Relaxed surfaces of ICu15Sn16 (R-3m)

Miller indices refer to the conventional cell with roughly a = 4.1 Å, c = 126.9 Å. A slab's termination, or an adsorbate's site, needn't be the most stable one. Unless it was free, the lattice is the bulk crystal's, which may come from another functional.

A (10-14) slab (45 Cu, 3 I and 48 Sn atoms), relaxed in r2SCAN+rVV10:
96
Lattice="4.108 0 0 0 42.5857 0 0 0 27.3372" pbc="T T F"
Sn 0 36.144 7.269
Sn 0 31.118 7.775
Cu 2.054 37.477 8.227
Sn 0 26.139 8.363
Cu 2.054 34.978 8.409
Cu 2.054 32.461 8.716
Sn 0 21.181 8.967
Cu 2.054 29.998 9.007
Cu 2.054 27.492 9.307
Sn 0 38.857 9.265
Sn 0 16.231 9.567
Cu 2.054 25.043 9.605
Sn 0 33.837 9.557
Cu 2.054 22.544 9.906
I 2.054 41.492 10.083
Sn 0 11.278 10.159
Cu 2.054 20.091 10.205
Sn 0 28.869 10.157
Cu 2.054 17.587 10.508
Sn 2.054 36.51 10.635
Sn 0 6.27 10.739
Cu 2.054 15.134 10.805
Sn 0 23.92 10.767
Cu 2.054 12.634 11.102
Sn 2.054 31.51 11.196
Sn 0 1.352 11.405
Cu 2.054 10.181 11.399
Sn 0 18.961 11.363
Cu 2.054 7.67 11.659
Cu 0 37.852 11.693
Sn 2.054 26.553 11.796
Cu 0 35.347 11.885
Cu 2.054 5.221 12.009
Sn 0 14.003 11.969
Cu 0 32.875 12.177
Cu 2.054 2.718 12.278
Sn 2.054 21.599 12.395
Sn 0 9.022 12.544
Cu 0 30.408 12.472
Sn 2.054 39.289 12.549
Cu 0 27.937 12.769
Sn 2.054 16.644 12.998
Cu 0 25.454 13.068
Sn 0 4.119 13.18
Sn 2.054 34.238 13.165
Cu 0 22.977 13.37
Sn 2.054 11.695 13.587
Cu 0 20.5 13.669
Sn 2.054 29.305 13.75
I 0 41.793 13.669
Cu 0 18.024 13.967
Sn 2.054 6.762 14.172
Sn 0 36.882 14.157
Cu 0 15.547 14.269
Sn 2.054 24.356 14.339
Cu 0 13.064 14.568
Sn 2.054 1.712 14.788
Sn 0 31.979 14.794
Cu 0 10.593 14.865
Sn 2.054 19.401 14.942
Cu 2.054 38.282 15.059
Cu 0 8.126 15.16
Cu 2.054 35.779 15.328
Sn 0 26.997 15.368
Cu 0 5.654 15.452
Sn 2.054 14.448 15.541
Cu 0 3.148 15.645
Cu 2.054 33.331 15.679
Cu 2.054 30.82 15.938
Sn 0 39.649 15.932
Sn 0 22.04 15.974
Sn 2.054 9.491 16.141
Cu 2.054 28.367 16.235
Cu 2.054 25.867 16.532
Sn 0 17.08 16.57
Sn 0 34.73 16.598
Sn 2.054 4.491 16.702
Cu 2.054 23.413 16.83
Cu 2.054 20.91 17.133
Sn 0 12.131 17.18
Sn 0 29.723 17.178
I 2.054 42.094 17.255
Cu 2.054 18.456 17.431
Cu 2.054 15.958 17.733
Sn 0 7.164 17.78
Sn 0 24.769 17.77
Cu 2.054 13.509 18.03
Sn 0 2.144 18.072
Cu 2.054 11.002 18.33
Sn 0 19.82 18.37
Cu 2.054 8.539 18.621
Cu 2.054 6.023 18.928
Sn 0 14.861 18.974
Cu 2.054 3.524 19.11
Sn 0 9.882 19.562
Sn 0 4.857 20.068

A (01-12) slab (45 Cu, 3 I and 48 Sn atoms), relaxed in r2SCAN+rVV10 with the first 36 atoms held:
96
Lattice="4.108 0 0 0 42.3871 0 0 0 25.8496" pbc="T T F"
Sn 2.054 6.926 10.971
Sn 0 29.463 11.046
Sn 2.054 11.929 11.251
Sn 0 34.466 11.327
Sn 2.054 16.919 11.531
Sn 0 39.441 11.605
Sn 2.054 21.904 11.81
Cu 0 3.116 11.945
Cu 0 5.617 12.085
Sn 2.054 26.895 12.09
Cu 0 8.122 12.226
Cu 0 10.62 12.366
Sn 2.054 31.896 12.37
Cu 0 13.115 12.506
Cu 0 15.608 12.645
Sn 2.054 36.928 12.652
Cu 0 18.103 12.785
Cu 0 20.596 12.925
I 2.054 41.79 12.925
Cu 0 23.09 13.065
Sn 2.054 4.265 13.197
Cu 0 25.585 13.204
Cu 0 28.078 13.344
Sn 2.054 9.296 13.479
Cu 0 30.572 13.484
Cu 0 33.071 13.624
Sn 2.054 14.298 13.76
Cu 0 35.576 13.764
Cu 0 38.077 13.904
Sn 2.054 19.288 14.039
Sn 0 1.751 14.244
Sn 2.054 24.274 14.319
Sn 0 6.727 14.523
Sn 2.054 29.264 14.598
Sn 0 11.73 14.803
Sn 2.054 34.267 14.879
Sn 0 1.985 7.567
Sn 0 7.041 7.559
Sn 0 12.102 7.84
Sn 0 17.097 8.123
Sn 0 22.094 8.4
Cu 2.054 3.272 8.516
Cu 2.054 5.79 8.609
Cu 2.054 8.28 8.691
Sn 0 27.126 8.706
Cu 2.054 10.793 8.858
Cu 2.054 13.282 8.985
Sn 0 32.091 9.018
I 0 41.877 9.044
Cu 2.054 15.794 9.137
Cu 2.054 18.283 9.264
Sn 0 37.032 9.27
Cu 2.054 20.795 9.408
Cu 2.054 23.282 9.548
Sn 0 4.482 9.608
Cu 2.054 25.795 9.689
Sn 0 9.462 9.817
Cu 2.054 28.285 9.859
Cu 2.054 30.763 9.997
Sn 0 14.477 10.108
Cu 2.054 33.266 10.137
Cu 2.054 35.742 10.258
Sn 0 19.48 10.378
Cu 2.054 38.234 10.394
Sn 0 24.479 10.663
Sn 2.054 1.875 10.796
Sn 2.054 39.317 15.053
Sn 0 16.714 15.187
Cu 2.054 2.959 15.455
Sn 0 21.713 15.472
Cu 2.054 5.451 15.591
Cu 2.054 7.927 15.712
Sn 0 26.715 15.742
Cu 2.054 10.429 15.853
Cu 2.054 12.908 15.99
Sn 0 31.731 16.032
Cu 2.054 15.398 16.161
Sn 0 36.711 16.241
Cu 2.054 17.911 16.301
Cu 2.054 20.397 16.441
Sn 0 4.16 16.58
Cu 2.054 22.91 16.585
Cu 2.054 25.398 16.713
Sn 0 9.102 16.831
I 0 41.703 16.806
Cu 2.054 27.911 16.865
Cu 2.054 30.4 16.992
Sn 0 14.066 17.143
Cu 2.054 32.913 17.159
Cu 2.054 35.403 17.241
Cu 2.054 37.921 17.334
Sn 0 19.099 17.449
Sn 0 24.096 17.726
Sn 0 29.091 18.009
Sn 0 34.151 18.291
Sn 0 39.208 18.282

A (0001) slab (15 Cu, 1 I and 16 Sn atoms), relaxed in r2SCAN+rVV10 with the first 25 atoms held:
32
Lattice="4.108 0 0 -2.054 3.5576 0 0 0 54.182" pbc="T T F"
Sn 0 0 12.01
Cu 2.054 1.186 13.298
Sn 0 2.372 14.542
Cu 2.054 1.186 15.806
Sn 0 0 17.049
Cu 2.054 1.186 18.309
Sn 0 2.372 19.553
Cu 2.054 1.186 20.807
Sn 0 0 22.058
Cu 2.054 1.186 23.304
Sn 0 2.372 24.551
Cu 2.054 1.186 25.803
Sn 0 0 27.057
Cu 2.054 1.186 28.3
Sn 0 2.372 29.544
Cu 2.054 1.186 30.798
Sn 0 0 32.05
Cu 2.054 1.186 33.296
Sn 0 2.372 34.543
Cu 2.054 1.186 35.793
Sn 0 0 37.048
Cu 2.054 1.186 38.292
Sn 0 2.372 39.551
Cu 2.054 1.186 40.794
Sn 0 0 42.059
I 0 0 7.299
Sn 0 2.372 9.441
Cu 2.054 1.186 10.788
Cu 2.054 1.186 43.292
Sn 0 2.372 44.657
Cu 2.054 1.186 45.815
Sn 0 0 47.041

A (10-11) slab (45 Cu, 3 I and 48 Sn atoms), relaxed in r2SCAN+rVV10 with the first 34 atoms held:
96
Lattice="4.108 0 0 -2.054 42.3373 0 0 0 24.8124" pbc="T T F"
Sn 2.054 4.967 10.56
I 2.054 0.1 10.696
Sn 0 37.569 10.833
Sn 0 32.532 10.974
Sn 0 27.525 11.114
Sn 0 22.528 11.254
Sn 0 17.537 11.394
Sn 0 12.541 11.534
Sn 0 7.532 11.674
Sn 0 2.551 11.814
Cu 2.054 38.819 11.984
Cu 2.054 33.807 12.124
Cu 2.054 36.315 12.054
Cu 2.054 31.306 12.195
Cu 2.054 26.312 12.334
Cu 2.054 28.808 12.264
Cu 2.054 23.815 12.404
Cu 2.054 18.822 12.544
Cu 2.054 21.318 12.474
Cu 2.054 16.324 12.614
Cu 2.054 13.828 12.684
Cu 2.054 8.829 12.824
Cu 2.054 11.33 12.754
Cu 2.054 6.321 12.895
Cu 2.054 3.817 12.965
Sn 0 40.086 13.135
Sn 0 35.105 13.274
Sn 0 30.095 13.415
Sn 0 25.099 13.555
Sn 0 20.108 13.695
Sn 0 15.112 13.835
Sn 0 10.105 13.975
Sn 0 5.067 14.116
I 0 0.199 14.253
I 0 0.112 7.163
Sn 2.054 37.32 7.371
Sn 2.054 32.398 7.552
Sn 2.054 27.423 7.696
Sn 2.054 22.424 7.84
Sn 2.054 17.429 7.98
Sn 2.054 12.427 8.122
Sn 2.054 7.339 8.277
Cu 0 38.597 8.425
Cu 0 36.152 8.54
Sn 2.054 2.12 8.551
Cu 0 33.655 8.588
Cu 0 28.68 8.742
Cu 0 31.185 8.686
Cu 0 26.203 8.817
Cu 0 23.697 8.884
Cu 0 18.703 9.021
Cu 0 21.214 8.957
Cu 0 16.215 9.1
Cu 0 11.207 9.244
Cu 0 13.7 9.163
Cu 0 8.676 9.286
Cu 0 6.168 9.423
Cu 0 3.669 9.452
Sn 2.054 39.846 9.465
Sn 2.054 34.941 9.603
Sn 2.054 29.963 9.754
Sn 2.054 24.986 9.897
Sn 2.054 19.988 10.036
Sn 2.054 14.987 10.182
Sn 2.054 9.958 10.308
Sn 2.054 37.662 14.449
Sn 2.054 32.676 14.627
Sn 2.054 27.651 14.767
Sn 2.054 22.65 14.914
Sn 2.054 17.65 15.047
Sn 2.054 12.666 15.199
Sn 2.054 7.665 15.332
Sn 2.054 2.8 15.395
Cu 0 36.426 15.544
Cu 0 38.923 15.486
Cu 0 31.431 15.701
Cu 0 33.945 15.662
Cu 0 26.42 15.847
Cu 0 28.937 15.786
Cu 0 23.932 15.928
Cu 0 21.421 15.991
Cu 0 16.432 16.13
Cu 0 18.937 16.064
Cu 0 13.954 16.207
Cu 0 8.964 16.339
Cu 0 11.447 16.268
Sn 2.054 40.278 16.282
Cu 0 6.474 16.437
Cu 0 4.014 16.501
Sn 2.054 35.263 16.695
Sn 2.054 30.213 16.823
Sn 2.054 25.21 16.964
Sn 2.054 20.209 17.108
Sn 2.054 15.217 17.252
Sn 2.054 10.218 17.375
Sn 2.054 5.281 17.558

A (01-15) slab (45 Cu, 3 I and 48 Sn atoms), relaxed in r2SCAN+rVV10 with the first 53 atoms held:
96
Lattice="4.108 0 0 2.054 42.734 0 0 0 28.8762" pbc="T T F"
Cu 2.054 24.094 11.608
Sn 4.108 17.75 11.917
Cu 4.108 1.313 12.009
Sn 2.054 10.154 12.05
Cu 2.054 26.566 11.955
Sn 4.108 35.443 12.001
Cu 2.054 29.041 12.301
Cu 4.108 3.794 12.356
Sn 4.108 22.694 12.61
Cu 2.054 31.519 12.648
Cu 4.108 6.279 12.705
Sn 2.054 15.103 12.743
I 4.108 40.266 12.676
Cu 2.054 34.003 12.997
Cu 4.108 8.757 13.052
Sn 4.108 27.644 13.303
Cu 2.054 36.484 13.344
Sn 2.054 2.354 13.352
Cu 4.108 11.231 13.398
Sn 2.054 20.048 13.436
Cu 4.108 13.704 13.745
Sn 4.108 32.607 13.998
Sn 2.054 7.345 14.051
Cu 4.108 16.179 14.092
Sn 2.054 24.998 14.13
Sn 2.054 42.497 14.186
Cu 4.108 18.652 14.438
Sn 2.054 12.306 14.746
Sn 4.108 37.542 14.69
Cu 4.108 21.125 14.785
Sn 2.054 29.959 14.825
Sn 4.108 4.697 14.878
Cu 4.108 23.6 15.131
Sn 2.054 17.256 15.44
Cu 2.054 0.82 15.532
Cu 4.108 26.073 15.478
Sn 2.054 34.95 15.524
Sn 4.108 9.66 15.573
Cu 4.108 28.547 15.824
Cu 2.054 3.301 15.88
Sn 2.054 22.201 16.133
Cu 2.054 5.785 16.228
Cu 4.108 31.025 16.172
I 2.054 39.772 16.2
Sn 4.108 14.61 16.267
Cu 4.108 33.51 16.52
Cu 2.054 8.264 16.575
Sn 2.054 27.15 16.826
Sn 4.108 1.861 16.875
Cu 2.054 10.738 16.922
Cu 4.108 35.991 16.867
Sn 4.108 19.555 16.959
Cu 2.054 13.211 17.268
Sn 4.112 0.589 7.546
Sn 4.109 5.563 8.01
Cu 2.057 1.735 8.667
Sn 4.108 10.614 8.668
Cu 2.056 4.253 8.979
I 2.053 40.815 8.96
Cu 2.055 6.725 9.227
Sn 4.109 15.604 9.395
Cu 2.055 9.229 9.57
Sn 4.11 2.85 9.815
Cu 2.054 11.702 9.909
Sn 4.107 20.527 10.103
Cu 2.054 14.2 10.261
Sn 4.109 7.829 10.416
Cu 2.054 16.675 10.635
Sn 4.108 25.472 10.765
Sn 2.054 0.047 10.871
Cu 2.054 19.135 10.972
Sn 4.108 12.799 11.122
Cu 2.053 21.621 11.324
Sn 2.054 5.221 11.422
Sn 4.107 30.423 11.467
Sn 4.108 6.88 17.405
Sn 2.054 32.066 17.464
Cu 2.054 15.683 17.552
Sn 4.108 24.483 17.753
Sn 2.055 37.338 17.794
Cu 2.054 18.164 17.901
Sn 4.108 11.823 18.108
Cu 2.054 20.623 18.244
Sn 4.108 29.441 18.461
Cu 2.054 23.09 18.619
Sn 4.109 16.779 18.776
Cu 2.054 25.581 18.965
Sn 4.109 34.271 19.074
Cu 2.054 28.044 19.31
Sn 4.108 21.69 19.487
Cu 2.055 30.533 19.645
Cu 2.054 32.965 19.973
Cu 2.054 35.528 19.998
Sn 4.109 37.269 19.97
Sn 4.109 26.672 20.21
Sn 4.108 31.598 20.913

A (01-15) slab (75 Cu, 5 I and 80 Sn atoms), relaxed in r2SCAN+rVV10 with the first 53 atoms held:
160
Lattice="4.108 0 0 2.054 42.734 0 0 0 35.9226" pbc="T T F"
Cu 4.108 23.6 15.131
Sn 2.054 17.256 15.44
Cu 2.054 0.82 15.532
Cu 4.108 26.073 15.478
Sn 2.054 34.95 15.524
Sn 4.108 9.66 15.573
Cu 4.108 28.547 15.824
Cu 2.054 3.301 15.88
Sn 2.054 22.201 16.133
Cu 2.054 5.785 16.228
Cu 4.108 31.025 16.172
I 2.054 39.772 16.2
Sn 4.108 14.61 16.267
Cu 4.108 33.51 16.52
Cu 2.054 8.264 16.575
Sn 2.054 27.15 16.826
Sn 4.108 1.861 16.875
Cu 2.054 10.738 16.922
Cu 4.108 35.991 16.867
Sn 4.108 19.555 16.959
Cu 2.054 13.211 17.268
Sn 2.054 32.113 17.522
Sn 4.108 6.852 17.575
Cu 2.054 15.685 17.615
Sn 4.108 24.505 17.653
Sn 4.108 42.003 17.71
Cu 2.054 18.158 17.961
Sn 2.054 37.048 18.213
Sn 4.108 11.812 18.27
Cu 2.054 20.632 18.308
Sn 4.108 29.465 18.348
Sn 2.054 4.204 18.401
Cu 2.054 23.106 18.655
Sn 4.108 16.762 18.963
Cu 2.054 25.579 19.001
Sn 4.108 34.456 19.047
Cu 4.108 0.326 19.055
Sn 2.054 9.166 19.096
Cu 2.054 28.053 19.348
Cu 4.108 2.807 19.403
Sn 4.108 21.707 19.656
Cu 2.054 30.531 19.695
I 4.108 39.279 19.723
Cu 4.108 5.292 19.751
Sn 2.054 14.116 19.79
Cu 2.054 33.016 20.043
Cu 4.108 7.77 20.098
Sn 4.108 26.657 20.349
Sn 2.054 1.367 20.399
Cu 4.108 10.244 20.445
Cu 2.054 35.497 20.391
Sn 2.054 19.061 20.483
Cu 4.108 12.717 20.791
Sn 4.115 0.622 7.691
Sn 4.112 5.641 7.951
Sn 4.109 10.614 8.668
Cu 2.06 1.759 8.801
Cu 2.059 4.297 8.924
I 2.084 40.792 9.002
Cu 2.057 6.747 9.233
Sn 4.109 15.578 9.351
Cu 2.056 9.243 9.592
Sn 4.113 2.973 9.833
Cu 2.056 11.7 9.935
Sn 4.108 20.53 10.046
Cu 2.055 14.197 10.278
Sn 4.111 7.854 10.412
Cu 2.055 16.654 10.62
Sn 4.109 25.477 10.74
Sn 2.044 0.031 10.924
Cu 2.055 19.147 10.97
Sn 4.109 12.811 11.114
Cu 2.055 21.598 11.317
Sn 2.053 5.196 11.425
Sn 4.11 30.385 11.419
Cu 2.055 24.085 11.661
Sn 4.109 17.757 11.801
Cu 2.055 26.535 12.003
Cu 4.103 1.297 12.062
Sn 2.053 10.148 12.102
Sn 4.111 35.313 12.068
Cu 4.107 3.766 12.37
Cu 2.056 29.012 12.359
Sn 4.109 22.705 12.5
I 4.13 40.192 12.621
Cu 4.108 6.311 12.699
Cu 2.057 31.463 12.668
Sn 2.055 15.098 12.79
Cu 4.107 8.744 13.042
Cu 2.057 33.941 13.029
Sn 4.11 27.637 13.202
Cu 2.057 36.389 13.328
Sn 2.053 2.382 13.4
Cu 4.108 11.25 13.395
Sn 2.054 20.047 13.483
Cu 4.108 13.691 13.732
Sn 4.111 32.561 13.871
Sn 2.053 7.356 14.075
Cu 4.108 16.196 14.083
Sn 2.054 24.992 14.168
Sn 2.051 42.379 14.232
Cu 4.108 18.639 14.422
Sn 4.11 37.432 14.607
Sn 2.054 12.306 14.761
Cu 4.108 21.149 14.777
Sn 4.108 4.697 14.861
Sn 2.054 29.95 14.864
Sn 2.054 6.372 21.057
Cu 4.108 15.169 21.145
Sn 4.108 31.619 21.05
Sn 2.055 24.011 21.163
Sn 2.051 41.619 21.306
Cu 4.108 17.68 21.501
Sn 4.108 36.636 21.575
Sn 2.054 11.324 21.751
Cu 4.108 20.122 21.839
Sn 2.056 28.971 21.849
Sn 4.105 3.751 22.047
Cu 4.108 22.625 22.187
Sn 2.054 16.269 22.438
Cu 4.109 25.066 22.526
Sn 2.053 33.997 22.567
Cu 4.104 42.661 22.591
Sn 4.106 8.676 22.723
Cu 2.051 2.376 22.904
Cu 4.109 27.585 22.882
Sn 2.054 21.222 23.133
Cu 2.052 4.854 23.24
Cu 4.109 30.029 23.22
Sn 4.107 13.611 23.422
I 2.056 39.116 23.499
Cu 2.052 7.303 23.569
Cu 4.109 32.571 23.554
Sn 4.104 0.996 23.844
Sn 2.056 26.173 23.815
Cu 2.052 9.782 23.913
Cu 4.107 35.041 23.977
Sn 4.108 18.558 24.121
Cu 2.053 12.231 24.261
Sn 4.106 5.914 24.497
Sn 2.055 31.129 24.499
Cu 2.053 14.719 24.604
Sn 2.053 36.483 24.721
Sn 4.108 23.495 24.8
Cu 2.054 17.17 24.952
Sn 4.107 10.838 25.179
Cu 2.054 19.663 25.303
Sn 4.108 28.461 25.505
Cu 2.054 22.119 25.646
Sn 4.108 15.784 25.874
Cu 2.054 24.613 25.981
Sn 4.107 33.229 26.145
Cu 2.054 27.061 26.319
Sn 4.108 20.737 26.571
Cu 2.054 29.543 26.686
Cu 2.052 34.549 26.942
Sn 4.106 36.232 26.92
Cu 2.053 31.959 27.054
Sn 4.109 25.699 27.249
Sn 4.108 30.578 28.016

A (10-11) slab (45 Cu, 3 I and 48 Sn atoms), relaxed in r2SCAN+rVV10 with the first 34 atoms held:
96
Lattice="4.108 0 0 -2.054 42.3373 0 0 0 24.8076" pbc="T T F"
Sn 2.054 10.005 10.555
Sn 2.054 4.967 10.696
I 2.054 0.1 10.833
Sn 0 37.569 10.969
Sn 0 32.532 11.11
Sn 0 27.525 11.251
Sn 0 22.528 11.391
Sn 0 17.537 11.53
Sn 0 12.541 11.67
Sn 0 7.532 11.811
Sn 0 2.551 11.95
Cu 2.054 38.819 12.12
Cu 2.054 36.315 12.191
Cu 2.054 31.306 12.331
Cu 2.054 33.807 12.261
Cu 2.054 28.808 12.401
Cu 2.054 23.815 12.541
Cu 2.054 26.312 12.471
Cu 2.054 21.318 12.611
Cu 2.054 18.822 12.681
Cu 2.054 13.828 12.821
Cu 2.054 16.324 12.751
Cu 2.054 11.33 12.891
Cu 2.054 6.321 13.031
Cu 2.054 8.829 12.961
Cu 2.054 3.817 13.101
Sn 0 40.086 13.271
Sn 0 35.105 13.411
Sn 0 30.095 13.551
Sn 0 25.099 13.691
Sn 0 20.108 13.831
Sn 0 15.112 13.971
Sn 0 10.105 14.111
Sn 0 5.067 14.253
Sn 0.006 5.082 7.207
I 2.049 42.16 7.397
Sn 2.053 37.323 7.482
Sn 2.05 32.419 7.696
Sn 2.05 27.43 7.839
Sn 2.053 22.426 7.974
Sn 2.052 17.434 8.117
Sn 2.056 7.272 8.272
Sn 2.054 12.387 8.286
Sn 2.059 2.227 8.62
Cu 0 38.589 8.552
Cu -0.003 33.669 8.738
Cu -0.002 36.156 8.666
Cu -0.004 31.194 8.816
Cu -0.004 28.688 8.883
Cu -0.002 23.7 9.02
Cu -0.003 26.206 8.955
Cu -0.001 21.218 9.092
Cu -0.002 16.219 9.235
Cu -0.001 18.708 9.16
Cu -0.001 13.698 9.298
Cu 0.001 8.698 9.395
Cu 0 11.196 9.406
Cu 0.002 3.68 9.499
Sn 2.055 39.914 9.482
Cu 0.001 6.197 9.616
Sn 2.051 34.967 9.749
Sn 2.05 29.974 9.896
Sn 2.052 24.99 10.036
Sn 2.053 19.993 10.174
Sn 2.053 14.984 10.31
Sn 2.055 37.639 14.58
I -0.006 0.301 14.767
Sn 2.055 32.662 14.762
Sn 2.056 27.645 14.903
Sn 2.056 22.649 15.045
Sn 2.054 17.644 15.19
Sn 2.054 12.666 15.327
Sn 2.052 7.737 15.443
Sn 2.052 2.892 15.569
Cu 0.001 38.904 15.621
Cu 0.001 36.409 15.695
Cu 0.001 31.419 15.842
Cu 0.001 33.929 15.794
Cu 0.002 28.93 15.919
Cu 0.002 26.418 15.986
Cu 0.001 21.421 16.127
Cu 0.002 23.929 16.063
Cu 0.001 18.938 16.199
Cu 0.001 13.954 16.337
Cu 0 16.435 16.274
Cu -0.003 6.494 16.413
Cu -0.001 11.449 16.416
Cu -0.001 8.971 16.506
Sn 2.055 40.179 16.505
Cu -0.002 4.077 16.64
Sn 2.055 35.245 16.831
Sn 2.055 30.203 16.961
Sn 2.056 25.204 17.096
Sn 2.055 20.211 17.245
Sn 2.055 15.214 17.38
Sn 2.053 10.256 17.537

A (11-23) slab (75 Cu, 5 I and 80 Sn atoms), relaxed in r2SCAN+rVV10 with the first 59 atoms held:
160
Lattice="7.1153 0 0 -1.1859 42.3705 0 0 0 24.4207" pbc="T T F"
Cu 1.186 23.53 10.338
Sn 3.558 24.781 10.399
Cu 1.186 26.026 10.46
Sn 5.929 27.271 10.52
Cu 1.186 28.52 10.581
Sn 3.558 29.773 10.641
Cu 1.186 31.016 10.702
Sn 5.929 32.274 10.763
Cu 1.186 33.515 10.823
Sn 3.558 34.778 10.884
Cu 1.186 36.021 10.945
Sn 5.929 37.307 11.007
Cu 1.186 38.523 11.066
Sn 3.558 39.756 11.126
I 5.929 42.171 11.243
Sn 2.372 2.217 11.36
Cu 4.744 3.449 11.42
Sn 0 4.665 11.479
Cu 4.744 5.951 11.542
Sn 2.372 7.194 11.602
Cu 4.744 8.457 11.663
Sn 0 9.698 11.724
Cu 4.744 10.957 11.785
Sn 2.372 12.199 11.845
Cu 4.744 13.452 11.906
Sn 0 14.701 11.966
Cu 4.744 15.946 12.027
Sn 2.372 17.191 12.087
Cu 4.744 18.442 12.148
Sn 0 19.694 12.209
Cu 4.744 20.936 12.269
Sn 2.372 22.179 12.329
Cu 4.744 23.431 12.39
Sn 0 24.681 12.451
Cu 4.744 25.927 12.511
Sn 2.372 27.171 12.572
Cu 4.744 28.421 12.632
Sn 0 29.674 12.693
Cu 4.744 30.916 12.753
Sn 2.372 32.174 12.814
Cu 4.744 33.415 12.875
Sn 0 34.679 12.936
Cu 4.744 35.921 12.996
Sn 2.372 37.208 13.059
Cu 4.744 38.424 13.118
Sn 0 39.656 13.178
I 2.372 42.072 13.295
Sn 5.929 2.117 13.412
Cu 1.186 3.349 13.472
Sn 3.558 4.565 13.531
Cu 1.186 5.852 13.593
Sn 5.929 7.094 13.654
Cu 1.186 8.358 13.715
Sn 3.558 9.599 13.775
Cu 1.186 10.857 13.836
Sn 5.929 12.1 13.897
Cu 1.186 13.352 13.957
Sn 3.558 14.602 14.018
Cu 1.186 15.846 14.078
I 0.509 0.875 6.079
Cu 4.67 3.729 7.396
Sn -0.116 5.082 7.391
Sn 2.477 2.275 7.53
Cu 4.645 6.196 7.54
Sn 2.31 7.432 7.489
Sn -0.042 9.915 7.63
Cu 4.705 8.667 7.666
Cu 4.725 11.155 7.798
Sn 2.384 12.42 7.765
Cu 4.737 13.647 7.917
Sn -0.027 14.878 7.889
Cu 4.75 16.139 8.048
Sn 2.408 17.4 8.015
Sn -0.019 19.891 8.133
Cu 4.753 18.634 8.161
Cu 4.747 21.126 8.286
Sn 2.404 22.375 8.256
Cu 4.75 23.62 8.392
Sn -0.027 24.869 8.375
Cu 4.744 26.119 8.5
Sn 2.407 27.381 8.506
Cu 4.748 28.62 8.622
Sn -0.032 29.876 8.62
Cu 4.734 31.119 8.741
Sn 2.385 32.37 8.719
Sn 0.044 34.842 8.812
Cu 4.759 33.609 8.858
I 2.298 42.186 8.865
Cu 4.803 36.078 8.968
Sn 2.416 37.198 8.95
Cu 4.666 38.556 9.088
Sn 5.961 2.443 9.284
Cu 1.166 3.611 9.312
Sn -0.203 39.921 9.394
Sn 3.511 4.853 9.502
Cu 1.169 6.069 9.521
Sn 5.955 7.311 9.537
Cu 1.165 8.557 9.613
Sn 3.484 9.805 9.664
Cu 1.178 11.058 9.73
Sn 5.979 12.3 9.78
Cu 1.179 13.551 9.871
Sn 3.498 14.793 9.905
Cu 1.187 16.044 9.975
Sn 5.99 17.297 10.028
Cu 1.186 18.54 10.105
Sn 3.503 19.783 10.145
Cu 1.19 21.036 10.226
Sn 5.988 22.285 10.268
Sn 5.99 17.097 14.147
Cu 1.188 18.341 14.198
Sn 3.502 19.581 14.269
Cu 1.186 20.836 14.309
Sn 5.986 22.089 14.392
Cu 1.189 23.331 14.433
Sn 3.499 24.578 14.511
Cu 1.187 25.826 14.565
Sn 5.99 27.075 14.63
Cu 1.191 28.317 14.67
Sn 3.508 29.562 14.757
Cu 1.196 30.806 14.799
Sn 5.996 32.045 14.866
Cu 1.186 33.302 14.933
Sn 3.515 34.534 14.994
Cu 1.182 35.796 14.987
Sn 2.601 1.989 15.146
Sn 5.971 37.053 15.079
Sn 3.549 39.477 15.189
Cu 1.236 38.264 15.274
Cu 4.848 3.331 15.449
Sn -0.03 4.699 15.608
Cu 4.681 5.803 15.571
Sn 2.316 7.03 15.739
Cu 4.728 8.267 15.683
I -1.044 42.022 15.737
Sn -0.01 9.512 15.825
Cu 4.748 10.755 15.8
Sn 2.387 11.993 15.929
Cu 4.731 13.249 15.913
Sn -0.029 14.471 16.04
Cu 4.764 15.754 16.022
Cu 4.755 18.251 16.135
Sn 2.42 16.996 16.153
Cu 4.741 20.744 16.249
Sn -0.024 19.507 16.286
Sn 2.392 21.977 16.405
Cu 4.734 23.235 16.375
Sn -0.034 24.467 16.523
Cu 4.742 25.729 16.492
Sn 2.404 26.992 16.649
Cu 4.756 28.22 16.621
Cu 4.757 30.707 16.743
Sn -0.009 29.455 16.775
Sn 2.406 31.948 16.907
Cu 4.788 33.18 16.869
Cu 4.82 35.624 16.991
Sn -0.331 39.402 17
Sn 0.076 34.45 17.072
Cu 4.581 38.06 17.105
Sn 2.395 36.623 17.182
